Relaxed structures from a DFT study of the aqueous cleavage of the Ge-H bond of GeH2(GeH3)-H (a cluster model of germanium) by F⁻; 3 further explicit waters

They can include metastable forms and fragments. Learned potentials proposed many of the starting structures.

The reactants' complex (1 F, 2 Ge, 12 H and 3 O atoms, charge -1, singlet), relaxed in B3LYP-D4 in a continuum of water:
18
pbc="F F F"
Ge 0.322 -2.266 0.989
Ge -0.118 -0.032 1.846
H -1.522 0.454 1.437
F -0.188 1.228 -2.04
O -0.308 3.248 -0.42
O 2.067 0.084 -1.462
O -2.165 -0.408 -1.71
H -0.076 -2.387 -0.496
H -0.481 -3.314 1.789
H 1.821 -2.609 1.116
H -0.034 -0.031 3.387
H 0.922 0.976 1.315
H -0.061 2.878 0.441
H -1.394 0.216 -1.83
H 2.104 0.089 -0.495
H 1.196 0.521 -1.679
H -0.265 2.467 -1.042
H -1.819 -1.114 -1.146

The products' complex (1 F, 2 Ge, 12 H and 3 O atoms, charge -1, singlet), relaxed in B3LYP-D4 in a continuum of water:
18
pbc="F F F"
Ge -1.68 -0.136 -0.528
Ge 0.246 -1.445 0.171
H 1.609 2.648 -0.273
F 0.614 -1.585 -1.964
O -0.222 1.299 2.725
O 1.628 0.623 -2.867
O 0.037 -1.306 2.107
H -2.556 0.3 0.671
H -2.575 -0.947 -1.492
H -1.238 1.142 -1.272
H 0.174 -2.982 0.1
H 1.638 -0.799 0.219
H 1.319 1.996 -0.008
H -0.776 -1.75 2.391
H 1.616 1.222 -2.106
H 1.235 -0.227 -2.52
H -0.927 1.617 2.142
H -0.141 0.329 2.505
